Relaxed structures from a DFT study of the intrinsic stacking fault on (111) in a random zinc-blende GaAs0.75P0.25 alloy

They can include metastable forms and reference structures, such as a clean host or a free molecule. Learned potentials proposed many of the starting structures, and made any amorphous part.

The alloy (54 As, 72 Ga and 18 P atoms), relaxed in r2SCAN:
144
Lattice="11.9063 -6.8741 0 0 13.7482 0 1.9844 1.1457 19.4764" pbc="T T T"
Ga 0.06 4.625 0.349
Ga 7.95 -2.277 0.406
Ga 9.985 1.112 0.381
Ga 1.969 1.212 0.424
Ga 5.965 1.21 0.438
Ga 3.974 4.528 0.357
Ga 7.893 4.534 0.384
Ga 1.953 7.988 0.361
Ga 5.946 8.003 0.377
Ga 9.912 8.005 0.394
Ga 3.957 11.469 0.383
Ga 11.891 4.594 0.471
As 7.935 -2.273 2.847
As 11.918 -2.291 2.805
P 1.989 1.141 2.803
P 5.94 1.163 2.824
As 9.92 1.156 2.835
As 3.968 4.551 2.805
As 7.947 4.555 2.834
P 11.907 4.602 2.844
As 1.978 8.035 2.809
As 5.951 8.017 2.819
As 9.94 7.993 2.836
As 3.946 11.487 2.822
Ga 11.966 -4.608 3.605
Ga 5.936 -1.079 3.616
Ga 3.958 2.231 3.598
Ga 11.909 2.357 3.631
Ga 1.99 5.736 3.64
Ga 5.956 5.717 3.638
Ga 1.932 12.641 3.595
Ga 9.938 -1.142 3.69
Ga 7.881 2.257 3.674
Ga 9.963 5.685 3.675
Ga 3.968 9.183 3.652
Ga 7.942 9.159 3.652
As 11.899 -4.59 6.066
As 5.966 -1.125 6.078
P 9.916 -1.135 6.074
As 3.981 2.286 6.059
P 7.948 2.286 6.068
As 11.881 2.304 6.088
As 1.97 5.741 6.094
As 5.984 5.721 6.092
P 9.92 5.695 6.068
As 7.947 9.149 6.103
As 3.972 9.173 6.12
As 1.962 12.608 6.064
Ga 9.872 1.117 6.845
Ga 7.989 -2.271 6.867
Ga 11.846 -2.268 6.873
Ga 1.992 1.148 6.909
Ga 6.008 1.187 6.878
Ga 7.997 4.543 6.866
Ga 3.976 4.585 6.896
Ga 11.855 4.615 6.901
Ga 9.927 7.932 6.871
Ga 1.969 8.037 6.955
Ga 5.958 8.011 6.974
Ga 3.96 11.482 6.953
As 7.915 -2.311 9.324
As 11.901 -2.28 9.329
As 5.952 1.145 9.328
As 9.931 1.143 9.311
As 7.947 4.604 9.342
P 2.004 8.041 9.337
As 9.91 7.988 9.334
P 3.952 11.439 9.348
As 1.999 1.119 9.363
As 3.98 4.624 9.351
As 11.924 4.586 9.363
P 5.922 8.025 9.36
Ga 11.903 -4.592 10.149
Ga 5.895 -1.179 10.111
Ga 11.961 2.265 10.124
Ga 1.98 5.799 10.121
Ga 7.882 9.121 10.125
Ga 3.963 9.172 10.1
Ga 9.9 -1.15 10.154
Ga 3.972 2.318 10.153
Ga 7.943 2.298 10.153
Ga 9.937 5.716 10.24
Ga 5.964 5.794 10.192
Ga 2.034 12.56 10.212
As 11.907 -4.623 12.591
As 5.926 -1.15 12.557
As 9.921 -1.138 12.592
As 3.974 2.295 12.589
As 7.936 2.329 12.589
As 11.918 2.323 12.577
As 1.998 5.744 12.566
P 5.981 5.747 12.581
P 9.926 5.734 12.614
As 7.933 9.113 12.576
As 3.961 9.164 12.559
P 1.972 12.584 12.6
Ga 9.915 -3.455 13.379
Ga 3.91 -0.027 13.375
Ga 7.915 0.017 13.384
Ga 11.918 0.026 13.406
Ga 1.979 3.441 13.386
Ga 5.946 3.51 13.38
Ga 9.927 3.498 13.378
Ga 7.949 6.803 13.423
Ga 11.909 6.806 13.406
Ga 4.025 6.852 13.377
Ga 5.956 10.299 13.376
Ga 1.997 10.35 13.43
As 9.914 -3.477 15.816
As 3.937 -0.015 15.817
As 7.924 0.005 15.823
As 11.919 0.022 15.845
As 1.979 3.427 15.833
As 5.958 3.478 15.835
As 9.939 3.479 15.828
P 7.958 6.84 15.811
P 11.904 6.841 15.793
As 3.977 6.874 15.83
P 1.98 10.321 15.815
As 5.937 10.292 15.816
Ga 7.929 -2.303 16.626
Ga 11.895 -2.295 16.634
Ga 1.916 1.108 16.611
Ga 5.932 1.166 16.634
Ga 9.914 1.172 16.632
Ga 11.97 4.609 16.603
Ga 9.929 7.934 16.57
Ga 6.022 7.977 16.593
Ga 3.913 11.424 16.618
Ga 3.957 4.581 16.705
Ga 7.951 4.628 16.686
Ga 2 8.089 16.657
P 2.003 8.022 19.041
As 5.95 7.984 19.035
As 9.916 7.982 19.026
As 7.942 -2.288 19.064
As 11.931 -2.281 19.071
As 1.988 1.148 19.066
As 5.951 1.193 19.083
As 9.927 1.172 19.075
P 3.977 4.594 19.079
P 7.928 4.582 19.07
As 11.919 4.574 19.058
As 3.941 11.452 19.065

The alloy (54 As, 72 Ga and 18 P atoms), relaxed in r2SCAN:
144
Lattice="11.9063 -6.8741 0 0 13.7482 0 -1.9844 1.1457 19.476" pbc="T T T"
Ga 3.955 -2.276 0.387
Ga 7.951 -2.276 0.403
Ga 9.983 1.113 0.384
Ga 1.968 1.212 0.427
Ga 5.964 1.214 0.436
Ga 3.97 4.527 0.353
Ga 7.892 4.533 0.385
Ga 0.056 4.625 0.351
Ga 1.945 7.987 0.36
Ga 5.946 8.003 0.376
Ga 9.911 8.001 0.393
Ga -0.02 11.465 0.474
As 3.945 -2.258 2.824
As 7.945 -2.269 2.843
P 1.989 1.142 2.807
P 5.944 1.167 2.821
As 9.923 1.158 2.841
As 3.967 4.549 2.799
As 7.953 4.55 2.837
As 0.011 4.588 2.808
As 1.968 8.034 2.807
As 5.957 8.014 2.816
As 9.944 7.989 2.835
P -0.003 11.471 2.848
Ga 7.95 -4.585 3.642
Ga 1.921 -1.107 3.598
Ga 5.944 -1.076 3.602
Ga 3.961 2.232 3.598
Ga 0.059 2.271 3.605
Ga 1.993 5.736 3.638
Ga 5.957 5.708 3.629
Ga 3.963 9.176 3.631
Ga 9.942 -1.134 3.704
Ga 7.886 2.254 3.684
Ga 9.966 5.683 3.685
Ga -0.001 9.232 3.652
As 7.96 -4.592 6.09
As 5.978 -1.118 6.059
P 9.922 -1.123 6.093
As -0.012 2.294 6.065
As 3.987 2.29 6.06
P 7.956 2.28 6.082
As 1.974 5.742 6.092
As 5.982 5.706 6.08
P 9.924 5.691 6.081
As -0.03 9.178 6.118
As 3.96 9.159 6.089
As 1.943 12.608 6.067
Ga 3.967 -2.273 6.875
Ga 7.993 -2.267 6.866
Ga 9.872 1.12 6.907
Ga 1.989 1.158 6.892
Ga 6.01 1.186 6.883
Ga 7.996 4.539 6.867
Ga -0.05 4.616 6.883
Ga 3.972 4.588 6.908
Ga 9.93 7.932 6.875
Ga 5.962 8.009 6.905
Ga 1.967 8.029 6.969
Ga -0.06 11.484 6.956
As 7.95 -2.279 9.324
As 1.977 1.138 9.338
As 5.979 1.159 9.336
P 9.935 1.157 9.306
As 0 4.627 9.342
As 7.971 4.57 9.342
As 9.935 7.973 9.34
P -0.024 11.438 9.349
As 3.937 11.441 9.33
As 3.963 4.613 9.369
P 1.949 8.03 9.357
As 5.936 8.005 9.357
Ga 5.938 -1.15 10.137
Ga 9.919 -1.07 10.131
Ga -0.008 2.314 10.141
Ga 8.01 2.265 10.14
Ga 3.902 9.128 10.138
Ga -0.017 9.168 10.087
Ga 7.946 9.157 10.145
Ga 1.917 12.566 10.122
Ga 3.97 2.299 10.154
Ga 5.978 5.715 10.22
Ga 9.969 5.678 10.22
Ga 1.98 5.801 10.199
As 5.953 -1.141 12.58
As 9.936 -1.127 12.573
As -0.001 2.296 12.58
As 3.964 2.327 12.59
As 7.956 2.324 12.587
P 2.004 5.749 12.585
P 5.963 5.733 12.601
P 9.908 5.708 12.605
As 3.959 9.115 12.584
As 7.943 9.126 12.588
As -0.013 9.162 12.552
As 1.953 12.597 12.564
Ga 9.917 -3.431 13.388
Ga 3.948 0.014 13.381
Ga 7.947 0.025 13.407
Ga 1.973 3.509 13.376
Ga 5.958 3.499 13.373
Ga 9.939 3.477 13.438
Ga 3.983 6.8 13.416
Ga 7.94 6.806 13.405
Ga 0.054 6.856 13.384
Ga 1.98 10.297 13.379
Ga 5.948 10.293 13.374
Ga -0.061 13.725 13.375
As 9.92 -3.448 15.834
As 3.96 0.004 15.821
As 7.952 0.021 15.845
P 9.923 3.448 15.82
As 1.991 3.478 15.833
As 5.974 3.48 15.823
P 3.993 6.839 15.806
P 7.938 6.841 15.792
As 0.011 6.876 15.836
As 1.969 10.292 15.819
As 5.95 10.271 15.813
As -0.028 13.734 15.817
Ga 7.929 -2.297 16.634
Ga 1.967 1.166 16.632
Ga 5.948 1.174 16.63
Ga 8.002 4.609 16.602
Ga 5.962 7.933 16.568
Ga 2.057 7.977 16.594
Ga 9.857 7.981 16.612
Ga -0.053 11.426 16.623
Ga 3.963 11.445 16.625
Ga 9.937 1.215 16.657
Ga -0.01 4.58 16.706
Ga 3.985 4.628 16.682
P 9.934 1.147 19.04
As 1.978 7.985 19.036
As 5.945 7.98 19.024
As 9.924 -5.729 19.068
As 3.97 -2.287 19.065
As 7.96 -2.284 19.07
As 1.98 1.194 19.082
As 5.956 1.175 19.074
P 0.003 4.593 19.08
P 3.956 4.584 19.066
As 7.946 4.573 19.057
As -0.032 11.453 19.068

The alloy (54 As, 72 Ga and 18 P atoms), relaxed in r2SCAN:
144
Lattice="11.9063 -6.8741 0 0 13.7482 0 0 -2.2914 19.4758" pbc="T T T"
Ga 9.915 -5.747 0.395
Ga 3.957 -2.279 0.386
Ga 7.952 -2.276 0.403
Ga 9.982 1.107 0.381
Ga 1.97 1.213 0.426
Ga 5.962 1.21 0.433
Ga 3.969 4.526 0.357
Ga 7.891 4.532 0.387
Ga 0.059 4.624 0.351
Ga 1.948 7.979 0.359
Ga 5.946 7.998 0.38
Ga 11.889 4.59 0.471
As 9.946 -5.754 2.837
As 3.948 -2.255 2.823
As 7.944 -2.265 2.843
P 1.99 1.149 2.807
P 5.94 1.168 2.817
As 9.921 1.153 2.836
As 0.015 4.589 2.811
As 3.962 4.551 2.806
As 7.946 4.553 2.838
P 11.905 4.601 2.843
As 1.972 8.024 2.806
As 5.953 8.011 2.821
Ga 7.947 -4.583 3.636
Ga 1.926 -1.099 3.59
Ga 5.946 -1.071 3.608
Ga 3.963 2.236 3.603
Ga 0.061 2.276 3.612
Ga 5.948 5.705 3.644
Ga 0.002 9.228 3.627
Ga 3.959 9.179 3.629
Ga 9.947 -1.141 3.706
Ga 7.882 2.252 3.672
Ga 1.991 5.731 3.665
Ga 9.962 5.685 3.678
As 7.955 -4.588 6.081
As 11.9 -4.575 6.075
As 1.953 -1.128 6.056
As 5.982 -1.108 6.068
P 9.929 -1.132 6.096
As 3.991 2.293 6.068
P 7.95 2.276 6.065
As 11.879 2.295 6.083
As 1.972 5.733 6.128
As 5.969 5.697 6.099
P 9.918 5.692 6.071
As 3.954 9.164 6.087
Ga 9.927 -5.81 6.86
Ga 3.97 -2.265 6.871
Ga 7.994 -2.265 6.868
Ga 11.849 -2.265 6.937
Ga 9.872 1.122 6.865
Ga 1.998 1.164 6.906
Ga 6.012 1.197 6.902
Ga 7.995 4.525 6.856
Ga 11.856 4.6 6.893
Ga 5.957 8.012 6.896
Ga 3.966 4.572 6.966
Ga 1.959 8.037 6.969
As 9.931 -5.737 9.32
As 3.958 -2.295 9.324
As 7.962 -2.286 9.326
As 9.935 1.137 9.34
P 0.011 4.601 9.325
As 7.934 4.558 9.325
As 5.921 7.995 9.344
As 2 1.191 9.357
As 5.959 1.187 9.365
P 3.936 4.586 9.355
P 1.963 7.998 9.358
As 0.006 11.433 9.352
Ga 7.926 -4.595 10.134
Ga 11.902 -4.514 10.116
Ga 9.984 -1.168 10.143
Ga 1.981 -1.12 10.149
Ga 5.955 -1.135 10.139
Ga 1.973 5.728 10.095
Ga 5.898 5.676 10.126
Ga 3.903 9.132 10.122
Ga 7.962 2.286 10.235
Ga 3.976 2.365 10.208
Ga 9.921 5.715 10.166
Ga 0.039 9.121 10.199
As 7.94 -4.579 12.577
As 1.985 -1.143 12.586
As 5.949 -1.109 12.579
As 9.938 -1.112 12.588
As 0.012 2.307 12.563
P 3.993 2.311 12.591
P 7.947 2.299 12.612
P 11.89 2.273 12.593
As 1.975 5.724 12.557
As 5.949 5.672 12.577
As 9.922 5.686 12.603
As 3.939 9.161 12.563
Ga 11.901 -6.868 13.387
Ga 5.934 -3.42 13.376
Ga 9.933 -3.413 13.404
Ga 3.96 0.071 13.377
Ga 7.94 0.062 13.373
Ga 2.037 3.415 13.381
Ga 5.968 3.364 13.425
Ga 9.926 3.367 13.413
Ga 0.016 6.917 13.433
Ga 3.97 6.859 13.374
Ga 7.929 6.858 13.379
Ga 1.921 10.284 13.374
As 11.903 -6.881 15.834
As 5.942 -3.429 15.818
As 9.935 -3.413 15.843
As 3.975 0.045 15.833
As 7.955 0.047 15.823
As 1.993 3.441 15.833
P 5.977 3.405 15.812
P 9.922 3.406 15.798
As 7.932 6.839 15.817
P -0.001 6.889 15.817
As 3.954 6.857 15.816
As 1.953 10.298 15.816
Ga 9.913 -5.73 16.635
Ga 3.949 -2.27 16.629
Ga 7.93 -2.261 16.627
Ga 9.985 1.173 16.605
Ga 4.039 4.542 16.593
Ga 7.947 4.5 16.571
Ga 11.841 4.547 16.613
Ga 1.932 7.989 16.622
Ga 5.945 8.011 16.627
Ga 1.974 1.146 16.704
Ga 5.967 1.193 16.686
Ga 0.014 4.654 16.654
As 3.965 4.544 19.034
As 7.933 4.542 19.027
P 0.014 4.581 19.037
As 9.947 -5.722 19.072
As 7.939 -2.266 19.07
As 3.964 -2.246 19.079
P 5.94 1.144 19.069
As 9.931 1.132 19.059
P 1.99 1.155 19.078
As 1.956 8.009 19.07
As 5.956 8.02 19.067
As 0.005 11.455 19.067

The alloy (54 As, 72 Ga and 18 P atoms), relaxed in r2SCAN:
144
Lattice="11.9063 -6.8741 0 0 13.7482 0 -1.9844 1.1457 19.476" pbc="T T T"
Ga 3.958 -2.282 0.391
Ga 7.958 -2.273 0.409
Ga 9.985 1.112 0.384
Ga 1.969 1.206 0.427
Ga 5.965 1.21 0.432
Ga 3.971 4.526 0.364
Ga 7.888 4.536 0.387
Ga 0.061 4.624 0.355
Ga 1.95 7.984 0.364
Ga 5.947 8.003 0.386
Ga 9.914 8.004 0.39
Ga -0.018 11.464 0.478
As 3.946 -2.262 2.83
P 1.986 1.135 2.807
P 5.941 1.165 2.816
As 9.918 1.162 2.84
As 3.964 4.547 2.812
As 0.015 4.587 2.814
As 7.939 4.56 2.838
As 1.969 8.031 2.811
As 5.954 8.02 2.827
As 9.942 7.998 2.83
As 7.95 -2.26 2.851
P -0.01 11.473 2.853
Ga 7.95 -4.578 3.639
Ga 5.944 -1.076 3.6
Ga 3.958 2.223 3.592
Ga 0.061 2.268 3.601
Ga 1.994 5.735 3.648
Ga 5.946 5.717 3.642
Ga -0.001 9.228 3.638
Ga 3.96 9.175 3.641
Ga 1.924 12.632 3.598
Ga 9.954 -1.128 3.704
Ga 7.877 2.262 3.669
Ga 9.952 5.695 3.669
As 5.98 -1.117 6.044
As -0.007 2.283 6.049
As 3.985 2.28 6.04
P 7.948 2.289 6.049
P 9.911 5.708 6.048
As 7.961 -4.587 6.073
P 9.936 -1.116 6.081
As 1.98 5.737 6.094
As 5.966 5.715 6.086
As -0.026 9.169 6.086
As 3.959 9.153 6.092
As 1.952 12.6 6.056
Ga 9.93 -3.365 6.846
Ga 7.996 0.043 6.84
Ga 9.866 3.47 6.836
Ga 5.962 -3.428 6.865
Ga 3.962 -0.007 6.872
Ga 1.991 3.427 6.877
Ga 6.007 3.395 6.861
Ga 7.993 6.84 6.871
Ga -0.037 6.857 6.93
Ga 1.968 10.307 6.938
Ga -0.075 13.712 6.871
Ga 3.977 6.858 6.973
As 9.938 -3.407 9.303
As 3.955 -0.023 9.32
As 7.971 0.014 9.301
As 9.934 3.44 9.304
As 1.988 3.472 9.33
As 5.949 3.455 9.324
P 0.036 6.886 9.328
As 7.929 6.857 9.34
P 1.982 10.273 9.323
As 5.931 10.296 9.318
As -0.022 13.716 9.332
P 3.947 6.876 9.362
Ga 7.946 -4.577 10.131
Ga 5.971 -1.147 10.126
Ga 9.997 -1.1 10.124
Ga 0.008 2.288 10.128
Ga 3.962 2.287 10.138
Ga 0.037 9.14 10.092
Ga 3.919 9.13 10.11
Ga 1.974 12.517 10.113
Ga 7.947 2.308 10.15
Ga 9.903 5.709 10.231
Ga 1.987 5.787 10.168
Ga 5.892 5.765 10.19
As 5.962 -1.136 12.58
As 9.949 -1.135 12.577
As -0.001 2.288 12.58
As 3.961 2.327 12.587
As 7.942 2.335 12.602
P 2.003 5.745 12.575
P 5.943 5.742 12.591
P 9.892 5.712 12.621
As 3.963 9.118 12.575
As 7.943 9.128 12.587
As -0.003 9.16 12.565
As 1.962 12.589 12.567
Ga 9.92 -3.437 13.396
Ga 3.953 0.015 13.385
Ga 7.955 0.027 13.403
Ga 1.97 3.507 13.377
Ga 5.944 3.51 13.38
Ga 9.937 3.477 13.439
Ga 3.973 6.805 13.418
Ga 7.923 6.81 13.41
Ga 0.061 6.852 13.393
Ga 1.988 10.294 13.393
Ga 5.95 10.297 13.376
Ga -0.061 13.718 13.373
As 9.919 -3.45 15.841
As 3.96 0.006 15.825
As 7.955 0.023 15.843
P 9.92 3.449 15.823
As 1.988 3.478 15.834
As 5.966 3.488 15.829
P 3.987 6.842 15.808
P 7.928 6.843 15.796
As 0.012 6.875 15.843
As 1.971 10.292 15.831
As 5.948 10.275 15.815
As -0.03 13.732 15.816
Ga 7.929 -2.293 16.634
Ga 1.965 1.165 16.633
Ga 5.95 1.176 16.627
Ga 7.999 4.611 16.605
Ga 5.955 7.937 16.572
Ga 2.056 7.977 16.604
Ga 9.854 7.978 16.611
Ga -0.054 11.425 16.627
Ga 3.965 11.448 16.633
Ga 9.939 1.216 16.661
Ga -0.01 4.579 16.712
Ga 3.978 4.632 16.687
P 9.938 1.145 19.043
As 1.983 7.982 19.044
As 5.945 7.982 19.027
As 3.978 -2.288 19.072
As 7.966 -2.282 19.071
As 1.983 1.188 19.082
As 5.96 1.173 19.071
P 0.008 4.589 19.086
P 3.955 4.583 19.07
As 7.946 4.573 19.061
As 9.926 8.015 19.067
As -0.029 11.449 19.073

The alloy (54 As, 72 Ga and 18 P atoms), relaxed in r2SCAN:
144
Lattice="11.9063 -6.8741 0 0 13.7482 0 0 -2.2914 19.4761" pbc="T T T"
Ga 9.913 -5.743 0.392
Ga 3.958 -2.279 0.393
Ga 7.956 -2.27 0.409
Ga 9.984 1.113 0.384
Ga 1.969 1.208 0.427
Ga 5.964 1.212 0.429
Ga 3.969 4.529 0.361
Ga 7.887 4.537 0.387
Ga 0.059 4.628 0.352
Ga 1.948 7.984 0.364
Ga 5.945 8.004 0.386
Ga 11.888 4.592 0.481
As 9.943 -5.756 2.834
As 3.95 -2.263 2.83
P 1.988 1.131 2.807
P 5.944 1.163 2.814
As 9.92 1.159 2.839
As 3.964 4.545 2.809
As 0.013 4.586 2.811
As 7.941 4.555 2.838
As 1.971 8.025 2.812
As 5.954 8.014 2.829
As 7.95 -2.26 2.851
P 11.901 4.597 2.855
Ga 7.952 -4.577 3.633
Ga 1.929 -1.119 3.6
Ga 5.945 -1.075 3.605
Ga 3.96 2.221 3.586
Ga 0.062 2.269 3.598
Ga 5.946 5.709 3.643
Ga 0.001 9.227 3.634
Ga 3.959 9.176 3.64
Ga 9.952 -1.129 3.706
Ga 7.879 2.259 3.668
Ga 1.991 5.729 3.651
Ga 9.954 5.687 3.674
As 11.901 -4.585 6.045
As 3.987 2.279 6.033
P 7.948 2.286 6.049
As 7.961 -4.578 6.065
As 1.957 -1.15 6.059
As 5.979 -1.108 6.052
P 9.931 -1.111 6.084
As 11.878 2.298 6.082
As 1.973 5.734 6.098
As 5.966 5.706 6.087
P 9.912 5.701 6.054
As 3.953 9.162 6.09
Ga 9.932 -3.36 6.848
Ga 9.863 3.456 6.849
Ga 11.838 -6.906 6.856
Ga 5.96 -3.423 6.859
Ga 3.96 0.001 6.883
Ga 7.995 0.049 6.854
Ga 11.862 -0.007 6.928
Ga 2 3.418 6.881
Ga 6.007 3.38 6.867
Ga 7.993 6.848 6.852
Ga 1.957 10.307 6.95
Ga 3.975 6.865 6.952
As 11.897 -6.9 9.309
As 5.929 -3.443 9.31
As 9.941 -3.399 9.306
As 3.953 -0.01 9.336
As 7.971 0.025 9.322
As 5.951 3.427 9.335
As 9.93 3.414 9.324
As 2.002 3.456 9.337
P 0.024 6.901 9.324
P 3.943 6.886 9.332
As 7.926 6.869 9.311
P 1.965 10.272 9.34
Ga 7.944 -4.567 10.119
Ga 1.975 -1.227 10.119
Ga 5.968 -1.141 10.128
Ga 9.999 -1.091 10.136
Ga 0.009 2.285 10.126
Ga 1.977 5.788 10.105
Ga 5.888 5.753 10.117
Ga 3.917 9.138 10.094
Ga 3.969 2.285 10.214
Ga 7.943 2.306 10.224
Ga 9.91 5.709 10.155
Ga 0.032 9.134 10.164
As 7.943 -4.575 12.575
As 1.981 -1.159 12.574
As 5.955 -1.107 12.581
As 9.941 -1.098 12.592
As 0.016 2.288 12.578
P 3.991 2.294 12.603
P 7.941 2.301 12.612
P 11.886 2.274 12.579
As 1.977 5.734 12.573
As 5.944 5.686 12.58
As 9.92 5.684 12.604
As 3.943 9.162 12.553
Ga 11.903 -6.885 13.4
Ga 5.936 -3.42 13.378
Ga 9.937 -3.41 13.396
Ga 3.956 0.054 13.384
Ga 7.94 0.067 13.384
Ga 2.038 3.413 13.382
Ga 5.963 3.368 13.42
Ga 9.924 3.365 13.412
Ga 0.017 6.926 13.442
Ga 3.971 6.869 13.391
Ga 7.93 6.861 13.384
Ga 1.919 10.276 13.372
As 11.905 -6.891 15.843
As 5.944 -3.433 15.82
As 9.938 -3.412 15.838
As 3.972 0.034 15.838
As 7.954 0.047 15.831
P 11.904 0.017 15.825
As 1.994 3.438 15.835
P 5.974 3.407 15.809
P 9.92 3.403 15.798
As 7.934 6.838 15.821
As 3.956 6.859 15.83
As 1.952 10.291 15.815
Ga 9.915 -5.729 16.633
Ga 3.948 -2.278 16.634
Ga 7.933 -2.263 16.627
Ga 9.984 1.174 16.612
Ga 4.039 4.541 16.598
Ga 7.945 4.499 16.571
Ga 11.841 4.539 16.617
Ga 1.931 7.988 16.631
Ga 5.949 8.012 16.636
Ga 1.974 1.143 16.709
Ga 5.964 1.193 16.684
Ga 0.015 4.655 16.656
As 3.964 4.549 19.039
As 7.929 4.547 19.028
P 0.014 4.586 19.039
As 9.948 -5.716 19.071
As 7.943 -2.261 19.07
As 3.965 -2.247 19.082
P 5.938 1.149 19.068
As 9.929 1.139 19.065
P 1.99 1.156 19.084
As 1.955 8.015 19.077
As 5.96 8.027 19.074
As 0.003 11.455 19.07

The alloy (54 As, 72 Ga and 18 P atoms), relaxed in r2SCAN:
144
Lattice="11.9063 -6.8741 0 0 13.7482 0 1.9844 1.1457 19.4761" pbc="T T T"
Ga 7.953 -2.274 0.411
Ga 9.984 1.112 0.39
Ga 1.967 1.206 0.427
Ga 5.963 1.21 0.432
Ga 3.969 4.525 0.362
Ga 7.887 4.536 0.388
Ga 0.059 4.624 0.36
Ga 1.948 7.984 0.364
Ga 5.943 8.003 0.383
Ga 9.91 8.003 0.387
Ga 3.954 11.467 0.388
Ga 11.886 4.59 0.476
As 11.925 -2.288 2.818
P 1.989 1.135 2.807
P 5.945 1.165 2.816
As 9.923 1.163 2.845
As 3.968 4.546 2.811
As 7.945 4.56 2.84
As 1.973 8.03 2.811
As 5.957 8.02 2.825
As 9.944 7.997 2.828
As 3.949 11.487 2.827
As 7.95 -2.26 2.852
P 11.901 4.601 2.85
Ga 11.967 -4.609 3.602
Ga 5.943 -1.075 3.603
Ga 3.961 2.22 3.592
Ga 11.911 2.357 3.639
Ga 5.95 5.717 3.638
Ga 3.961 9.177 3.64
Ga 7.953 9.17 3.638
Ga 1.927 12.633 3.594
Ga 9.954 -1.13 3.702
Ga 7.881 2.262 3.67
Ga 1.998 5.735 3.65
Ga 9.957 5.695 3.672
As 11.895 -4.597 6.05
As 5.973 -1.115 6.049
As 3.984 2.272 6.04
P 9.931 -1.119 6.078
P 7.948 2.289 6.05
As 11.882 2.303 6.087
As 1.98 5.737 6.096
As 5.968 5.716 6.08
P 9.915 5.71 6.053
As 3.955 9.159 6.091
As 7.961 9.162 6.072
As 1.952 12.6 6.052
Ga 7.993 0.043 6.838
Ga 9.864 3.471 6.841
Ga 9.931 -3.366 6.852
Ga 3.952 -0.012 6.887
Ga 11.862 -0.011 6.917
Ga 1.989 3.419 6.867
Ga 6.004 3.396 6.855
Ga 7.995 6.84 6.868
Ga 11.84 6.833 6.881
Ga 1.968 10.318 6.947
Ga 5.962 10.319 6.863
Ga 3.982 6.865 6.964
As 9.941 -3.409 9.312
As 3.939 -0.031 9.343
As 7.969 0.012 9.298
P 11.931 0.022 9.308
As 9.934 3.444 9.31
As 1.986 3.459 9.314
As 5.945 3.456 9.317
As 11.9 6.835 9.347
As 7.932 6.858 9.335
P 1.983 10.29 9.337
As 5.932 10.296 9.315
P 3.955 6.886 9.35
Ga 11.917 -4.595 10.138
Ga 5.969 -1.148 10.122
Ga 9.997 -1.096 10.124
Ga 3.962 2.285 10.137
Ga 7.94 2.307 10.141
Ga 11.95 2.272 10.09
Ga 1.982 5.787 10.092
Ga 3.915 9.141 10.112
Ga 7.944 9.17 10.132
Ga 9.91 5.72 10.229
Ga 5.897 5.765 10.183
Ga 1.969 12.513 10.203
As 11.91 -4.628 12.592
As 5.943 -1.143 12.572
As 9.936 -1.13 12.579
As 3.968 2.29 12.586
As 7.93 2.332 12.59
As 11.915 2.328 12.562
As 1.996 5.74 12.556
P 5.963 5.74 12.584
P 9.92 5.731 12.615
As 7.944 9.121 12.589
As 3.956 9.16 12.577
P 1.957 12.573 12.603
Ga 9.927 -3.446 13.384
Ga 3.906 -0.033 13.367
Ga 7.931 0.023 13.392
Ga 11.925 0.032 13.404
Ga 1.978 3.44 13.39
Ga 5.938 3.505 13.387
Ga 9.924 3.496 13.38
Ga 4.016 6.847 13.39
Ga 7.942 6.801 13.417
Ga 11.902 6.802 13.414
Ga 1.989 10.346 13.441
Ga 5.96 10.3 13.38
As 9.922 -3.47 15.82
As 3.937 -0.018 15.811
As 7.934 0.007 15.83
As 11.925 0.027 15.843
As 1.982 3.427 15.837
As 5.958 3.476 15.841
As 9.941 3.481 15.829
P 7.955 6.841 15.806
P 11.901 6.842 15.799
As 3.976 6.872 15.841
P 1.977 10.321 15.824
As 5.939 10.293 15.821
Ga 7.932 -2.302 16.631
Ga 11.9 -2.29 16.637
Ga 1.918 1.106 16.61
Ga 5.933 1.161 16.631
Ga 9.922 1.175 16.636
Ga 11.967 4.611 16.611
Ga 9.925 7.937 16.568
Ga 6.022 7.977 16.597
Ga 3.913 11.424 16.621
Ga 3.957 4.579 16.713
Ga 7.951 4.63 16.686
Ga 2 8.09 16.665
P 1.997 8.019 19.047
As 5.946 7.982 19.039
As 9.91 7.981 19.024
As 7.941 -2.288 19.07
As 11.931 -2.281 19.074
As 1.985 1.142 19.065
As 5.947 1.188 19.081
As 9.927 1.173 19.078
P 3.972 4.589 19.087
P 7.923 4.582 19.07
As 11.911 4.572 19.064
As 3.935 11.448 19.069
